Relaxed structures: Pnma Sn2S3(001) on P42/n Ag4SiO4(101)

2 cells of Sn2S3(001) on 1 of Ag4SiO4(101), with [010] along [010]; the film is strained by −1.5% and −2.3% in the plane and +2.3% along its normal. The learned potential PET-MAD placed the film on the substrate, for up to three pairs of terminations. DFT then relaxed up to 6 Å on each side of the interface, with the rest of the substrate held and the rest of the film rigid, and the same atoms of each slab alone.

The interface (48 Ag, 48 O, 48 S, 12 Si and 32 Sn atoms), relaxed in r2SCAN+rVV10:
188
Lattice="7.3961 0 0 0 8.7504 0 0 0 67.2" pbc="T T F"
Ag 6.712 8.604 7.627
O 0.667 3.166 7.778
Ag 1.577 1.387 7.962
O 2.452 8.267 8.122
O 4.871 0.406 8.637
Ag 1.083 6.804 8.611
Ag 4.123 2.648 8.793
O 7.098 5.382 9.034
Si 0.122 3.794 9.16
Si 3.706 8.124 9.196
O 4.222 6.611 9.283
O 6.191 2.985 9.689
Ag 2.97 5.006 9.836
Ag 6.347 0.577 10.255
O 1.305 3.734 10.334
Ag 2.32 1.918 10.742
O 3.192 8.706 10.658
Ag 6.059 6.109 10.803
Ag 5.09 3.403 11.465
O 0.46 0.684 11.744
Ag 1.295 7.472 11.855
O 2.426 5.729 12.193
Ag 4.45 0.204 12.374
O 4.973 6.487 12.649
Ag 0.807 4.42 12.667
O 6.903 2.802 13.095
Si 0 1.245 13.207
Si 3.698 5.62 13.207
O 4.191 4.064 13.319
O 6.14 0.334 13.727
Ag 2.895 2.44 13.731
Ag 6.593 6.607 14.062
O 1.256 1.167 14.253
Ag 2.408 8.172 14.589
O 3.205 6.187 14.661
Ag 6.106 3.588 14.919
Ag 4.989 0.779 15.447
O 0.493 6.93 15.705
Ag 1.29 4.945 15.777
O 2.442 3.2 16.113
Ag 4.501 6.51 16.305
Ag 0.803 1.926 16.635
O 4.954 4.033 16.639
O 6.903 0.303 17.047
Si 3.698 3.121 17.159
Si 0 7.497 17.159
O 4.191 1.565 17.271
O 6.14 6.585 17.679
Ag 2.895 8.692 17.684
Ag 6.593 4.108 18.014
O 1.256 7.418 18.206
Ag 2.408 5.673 18.541
O 3.205 3.688 18.614
Ag 6.106 1.089 18.872
Ag 4.989 7.03 19.399
Ag 1.29 2.446 19.73
O 0.493 4.431 19.657
O 2.442 0.701 20.065
Ag 4.501 4.011 20.257
O 4.954 1.534 20.592
Ag 0.803 8.178 20.587
O 6.903 6.555 21
Si 3.698 0.623 21.112
Si 0 4.998 21.112
O 4.191 7.816 21.224
O 6.14 4.086 21.631
Ag 2.895 6.193 21.636
Ag 6.593 1.609 21.966
O 1.256 4.919 22.158
Ag 2.408 3.174 22.494
O 3.205 1.189 22.566
Ag 6.106 7.341 22.824
Ag 4.989 4.531 23.352
O 0.493 1.933 23.61
Ag 1.29 8.698 23.682
O 2.442 6.953 24.018
Ag 4.501 1.512 24.209
Ag 0.803 5.679 24.54
O 4.954 7.786 24.544
O 6.903 4.056 24.952
Si 0 2.499 25.064
Si 3.698 6.874 25.064
O 4.191 5.317 25.176
O 6.142 1.589 25.583
Ag 2.904 3.672 25.566
Ag 6.576 7.886 25.937
O 1.256 2.411 26.106
Ag 2.396 0.663 26.434
O 3.209 7.439 26.522
Ag 6.09 4.846 26.773
Ag 5.061 2.038 27.348
Ag 1.233 6.265 27.586
O 0.411 8.215 27.627
O 2.383 4.533 27.877
Ag 4.523 7.768 28.169
Ag 0.729 3.244 28.45
O 4.952 5.307 28.494
Si 3.659 4.405 28.9
O 6.89 1.631 28.964
O 4.046 2.835 29.022
Si 7.343 0.097 29.083
Ag 2.767 1.237 29.481
O 6.107 7.898 29.648
Ag 6.819 5.627 29.832
O 1.228 8.655 30.103
Ag 2.201 6.846 30.271
O 3.173 4.991 30.364
Ag 4.672 8.4 31.165
S 5.271 2.456 31.774
S 1.736 2.61 31.79
Sn 7.155 4.112 32.142
Sn 3.547 4.45 32.394
S 3.504 8.554 33.29
S 7.176 8.595 33.338
Sn 1.642 1.49 34.047
Sn 5.333 1.51 34.119
S 7.198 3.178 34.671
S 1.662 5.827 34.849
S 5.376 5.833 34.865
S 3.474 2.947 34.972
Sn 3.519 7.368 35.643
Sn 7.214 7.403 35.637
S 1.662 0.293 36.347
S 5.367 0.288 36.393
Sn 1.663 4.564 37.276
Sn 5.361 4.564 37.276
S 3.513 6.292 37.917
S 7.211 6.292 37.917
S 3.511 1.912 39.032
S 7.21 1.912 39.032
Sn 1.663 0.189 39.675
Sn 5.361 0.189 39.675
S 1.663 4.658 40.552
S 5.361 4.658 40.552
Sn 3.514 3.028 41.301
Sn 7.213 3.028 41.301
S 1.666 1.466 42.096
S 5.364 1.466 42.096
S 3.511 7.422 42.07
S 7.209 7.422 42.07
Sn 1.664 5.856 42.856
Sn 5.362 5.856 42.856
S 3.514 4.229 43.608
S 7.212 4.229 43.608
Sn 3.516 8.694 44.491
Sn 7.214 8.694 44.491
S 1.666 6.964 45.129
S 5.364 6.964 45.129
S 1.667 2.591 46.242
S 5.365 2.591 46.242
Sn 3.515 4.313 46.89
Sn 7.213 4.313 46.89
S 3.516 8.593 47.766
S 7.214 8.593 47.766
Sn 1.664 1.474 48.514
Sn 5.362 1.474 48.514
S 3.513 3.036 49.311
S 7.211 3.036 49.311
S 1.667 5.831 49.279
S 5.365 5.831 49.279
Sn 3.515 7.394 50.072
Sn 7.213 7.394 50.072
S 1.664 0.272 50.821
S 5.362 0.272 50.821
Sn 1.663 4.564 51.708
Sn 5.361 4.564 51.708
S 3.513 6.292 52.348
S 7.211 6.292 52.348
S 3.511 1.912 53.464
S 7.21 1.912 53.464
Sn 1.663 0.189 54.106
Sn 5.361 0.189 54.106
S 1.662 4.688 55.004
S 5.36 4.688 55.004
Sn 3.515 3.046 55.729
Sn 7.213 3.046 55.729
S 1.666 1.46 56.481
S 5.364 1.46 56.481
S 3.512 7.395 56.564
S 7.21 7.395 56.564
Sn 1.665 5.786 57.361
Sn 5.363 5.786 57.361
S 3.513 4.144 58.059
S 7.211 4.144 58.059
Sn 3.514 8.667 58.864
Sn 7.212 8.667 58.864
S 1.663 6.969 59.585
S 5.361 6.969 59.585

The strained slab of Pnma Sn2S3(001) alone (48 S and 32 Sn atoms), relaxed in r2SCAN+rVV10:
80
Lattice="7.3961 0 0 0 8.7504 0 0 0 40.96" pbc="T T F"
S 1.667 2.589 6.571
S 5.365 2.589 6.571
Sn 3.516 4.286 7.295
Sn 7.214 4.286 7.295
S 3.516 8.515 8.107
S 7.214 8.515 8.107
Sn 1.667 1.409 8.797
Sn 5.365 1.409 8.797
S 3.516 3.007 9.6
S 7.214 3.007 9.6
S 1.667 5.819 9.668
S 5.365 5.819 9.668
Sn 3.516 7.407 10.438
Sn 7.214 7.407 10.438
S 1.667 0.305 11.159
S 5.364 0.306 11.159
Sn 1.667 4.561 12.067
Sn 5.365 4.561 12.067
S 3.517 6.29 12.707
S 7.215 6.29 12.707
S 3.515 1.91 13.823
S 7.213 1.91 13.823
Sn 1.667 0.187 14.466
Sn 5.365 0.187 14.466
S 1.667 4.655 15.343
S 5.365 4.655 15.343
Sn 3.518 3.026 16.092
Sn 7.216 3.026 16.092
S 1.67 1.464 16.887
S 5.368 1.464 16.887
S 3.514 7.42 16.861
S 7.212 7.42 16.861
Sn 1.667 5.853 17.647
Sn 5.365 5.853 17.647
S 3.518 4.227 18.398
S 7.216 4.227 18.398
Sn 3.519 8.692 19.282
Sn 7.217 8.692 19.282
S 1.67 6.962 19.92
S 5.368 6.962 19.92
S 1.67 2.589 21.032
S 5.368 2.589 21.032
Sn 3.519 4.31 21.681
Sn 7.217 4.31 21.681
S 3.519 8.591 22.557
S 7.218 8.591 22.557
Sn 1.668 1.471 23.305
Sn 5.366 1.471 23.305
S 3.516 3.034 24.102
S 7.214 3.034 24.102
S 1.671 5.829 24.07
S 5.369 5.829 24.07
Sn 3.518 7.392 24.863
Sn 7.216 7.392 24.863
S 1.668 0.27 25.612
S 5.366 0.27 25.612
Sn 1.667 4.561 26.498
Sn 5.365 4.561 26.498
S 3.517 6.29 27.139
S 7.215 6.29 27.139
S 3.515 1.91 28.255
S 7.213 1.91 28.255
Sn 1.667 0.187 28.897
Sn 5.365 0.187 28.897
S 1.666 4.686 29.794
S 5.364 4.686 29.794
Sn 3.518 3.044 30.52
Sn 7.216 3.044 30.52
S 1.669 1.458 31.272
S 5.367 1.458 31.272
S 3.515 7.393 31.355
S 7.213 7.393 31.355
Sn 1.668 5.784 32.152
Sn 5.366 5.784 32.152
S 3.517 4.142 32.85
S 7.215 4.142 32.85
Sn 3.518 8.665 33.655
Sn 7.216 8.665 33.655
S 1.666 6.967 34.376
S 5.364 6.967 34.376

The interface (48 Ag, 48 O, 48 S, 12 Si and 32 Sn atoms), relaxed in r2SCAN+rVV10:
188
Lattice="7.3961 0 0 0 8.7504 0 0 0 67.2" pbc="T T F"
O 0.759 3.264 7.674
Ag 1.616 1.443 7.857
Ag 5.052 5.008 7.908
O 2.464 8.317 8.028
O 4.976 0.315 8.529
Ag 4.138 2.467 8.62
Ag 0.98 6.978 8.608
O 7.091 5.389 8.935
Si 0.152 3.791 9.06
Si 3.741 8.165 9.062
O 4.182 6.602 9.197
O 6.176 2.993 9.493
Ag 2.92 4.978 9.762
Ag 6.529 0.443 9.941
O 1.25 3.72 10.288
O 3.211 8.69 10.547
Ag 2.342 1.916 10.656
Ag 6.147 6.161 10.762
Ag 5.088 3.384 11.303
O 0.452 0.692 11.59
Ag 1.316 7.492 11.701
O 2.425 5.73 12.049
Ag 4.534 0.236 12.165
O 4.966 6.502 12.523
Ag 0.804 4.439 12.589
O 6.903 2.802 12.949
Si 0 1.245 13.061
Si 3.698 5.62 13.061
O 4.191 4.064 13.173
O 6.14 0.334 13.581
Ag 2.895 2.44 13.586
Ag 6.593 6.607 13.916
O 1.256 1.167 14.108
Ag 2.408 8.172 14.443
O 3.205 6.187 14.516
Ag 6.106 3.588 14.774
Ag 4.989 0.779 15.301
Ag 1.29 4.945 15.632
O 0.493 6.93 15.559
O 2.442 3.2 15.967
Ag 4.501 6.51 16.159
Ag 0.803 1.926 16.489
O 4.954 4.033 16.494
O 6.903 0.303 16.902
Si 3.698 3.121 17.014
Si 0 7.497 17.014
O 4.191 1.565 17.126
O 6.14 6.585 17.534
Ag 2.895 8.692 17.538
Ag 6.593 4.108 17.868
O 1.256 7.418 18.06
Ag 2.408 5.673 18.396
O 3.205 3.688 18.468
Ag 6.106 1.089 18.726
Ag 4.989 7.03 19.254
O 0.493 4.431 19.512
Ag 1.29 2.446 19.584
O 2.442 0.701 19.92
Ag 4.501 4.011 20.111
O 4.954 1.534 20.446
Ag 0.803 8.178 20.442
O 6.903 6.555 20.854
Si 3.698 0.623 20.966
Si 0 4.998 20.966
O 4.191 7.816 21.078
O 6.14 4.086 21.486
Ag 2.895 6.193 21.491
Ag 6.593 1.609 21.821
O 1.256 4.919 22.013
Ag 2.408 3.174 22.348
O 3.205 1.189 22.421
Ag 6.106 7.341 22.678
Ag 4.989 4.531 23.206
O 0.493 1.933 23.464
Ag 1.29 8.698 23.537
O 2.442 6.953 23.872
Ag 4.501 1.512 24.064
Ag 0.803 5.679 24.394
O 4.954 7.786 24.399
O 6.903 4.056 24.806
Si 0 2.499 24.919
Si 3.698 6.874 24.919
O 4.191 5.317 25.031
Ag 2.922 3.618 25.319
O 6.137 1.592 25.433
Ag 6.585 7.891 25.816
O 1.255 2.385 25.948
Ag 2.384 0.641 26.293
O 3.222 7.43 26.386
Ag 6.034 4.864 26.639
Ag 4.964 1.986 27.159
Ag 1.244 6.253 27.442
O 2.43 4.457 27.512
O 0.449 8.256 27.502
Ag 4.532 7.815 28.014
Ag 0.67 3.311 28.183
O 4.866 5.259 28.409
Si 3.549 4.348 28.697
O 6.821 1.675 28.79
Si 7.292 0.109 28.949
O 4.062 2.801 28.953
Ag 2.667 1.324 29.394
O 6.031 7.987 29.472
Ag 6.656 5.73 29.679
O 1.161 0.042 29.996
O 2.736 4.827 30.02
Ag 2.494 7.09 30.033
Ag 5.987 2.799 30.495
S 0.56 5.918 31.83
S 4.376 6.16 31.914
Sn 2.577 4.226 32.014
Sn 6.108 4.36 32.667
S 6.152 0.137 33.331
S 2.449 0.182 33.291
Sn 0.631 7.292 34.071
Sn 4.248 7.281 34.125
S 0.589 2.924 34.813
S 4.304 2.912 34.824
S 2.415 5.718 34.852
S 6.154 5.673 34.889
Sn 2.44 1.345 35.606
Sn 6.154 1.341 35.616
S 0.595 8.462 36.379
S 4.299 8.474 36.397
Sn 0.594 4.194 37.239
Sn 4.292 4.194 37.239
S 2.444 2.465 37.88
S 6.142 2.465 37.88
S 2.442 6.846 38.995
S 6.14 6.846 38.995
Sn 0.594 8.568 39.638
Sn 4.292 8.568 39.638
S 0.594 4.1 40.515
S 4.292 4.1 40.515
Sn 2.445 5.729 41.265
Sn 6.143 5.729 41.265
S 2.441 1.336 42.033
S 6.139 1.336 42.033
S 0.597 7.291 42.06
S 4.295 7.291 42.06
Sn 0.594 2.902 42.82
Sn 4.293 2.902 42.82
S 2.445 4.528 43.571
S 6.143 4.528 43.571
Sn 2.446 0.064 44.455
Sn 6.144 0.064 44.455
S 0.597 1.793 45.092
S 4.295 1.793 45.092
S 0.597 6.167 46.205
S 4.295 6.167 46.205
Sn 2.446 4.445 46.853
Sn 6.144 4.445 46.853
S 2.446 0.164 47.729
S 6.144 0.164 47.729
Sn 0.595 7.284 48.477
Sn 4.293 7.284 48.477
S 0.598 2.926 49.242
S 4.296 2.926 49.242
S 2.443 5.721 49.274
S 6.141 5.721 49.274
Sn 2.445 1.363 50.036
Sn 6.143 1.363 50.036
S 0.595 8.486 50.785
S 4.293 8.486 50.785
Sn 0.594 4.194 51.671
Sn 4.292 4.194 51.671
S 2.444 2.465 52.312
S 6.142 2.465 52.312
S 2.442 6.846 53.427
S 6.14 6.846 53.427
Sn 0.594 8.568 54.07
Sn 4.292 8.568 54.07
S 0.593 4.069 54.967
S 4.291 4.069 54.967
Sn 2.445 5.711 55.692
Sn 6.143 5.711 55.692
S 0.596 7.298 56.444
S 4.294 7.298 56.444
S 2.442 1.363 56.528
S 6.141 1.363 56.528
Sn 0.595 2.972 57.325
Sn 4.293 2.972 57.325
S 2.444 4.613 58.023
S 6.142 4.613 58.023
Sn 2.445 0.09 58.828
Sn 6.143 0.09 58.828
S 0.593 1.788 59.548
S 4.291 1.788 59.548
